Relaxed crystal structures

CdInGaTe4 (I-4), relaxed in r2SCAN+rVV10:
{"group": "I-4", "cell": {"a": 6.106, "c": 12.514}, "sites": [["Ga", "2a", 0, 0, 0], ["In", "2b", 0, 0, 0.5], ["Cd", "2c", 0, 0.5, 0.25], ["Te", "8g", 0.235, 0.2914, 0.6318]]}

CdIn2Te4 (I-42m), relaxed in r2SCAN+rVV10:
{"group": "I-42m", "cell": {"a": 6.235, "c": 12.65}, "sites": [["Cd", "2a", 0, 0, 0], ["In", "4d", 0, 0.5, 0.25], ["Te", "8i", 0.2772, 0.2772, 0.1134]]}

CdInAlTe4 (I-4), relaxed in r2SCAN+rVV10:
{"group": "I-4", "cell": {"a": 6.111, "c": 12.558}, "sites": [["Al", "2a", 0, 0, 0], ["In", "2b", 0, 0, 0.5], ["Cd", "2c", 0, 0.5, 0.25], ["Te", "8g", 0.2361, 0.2903, 0.6311]]}
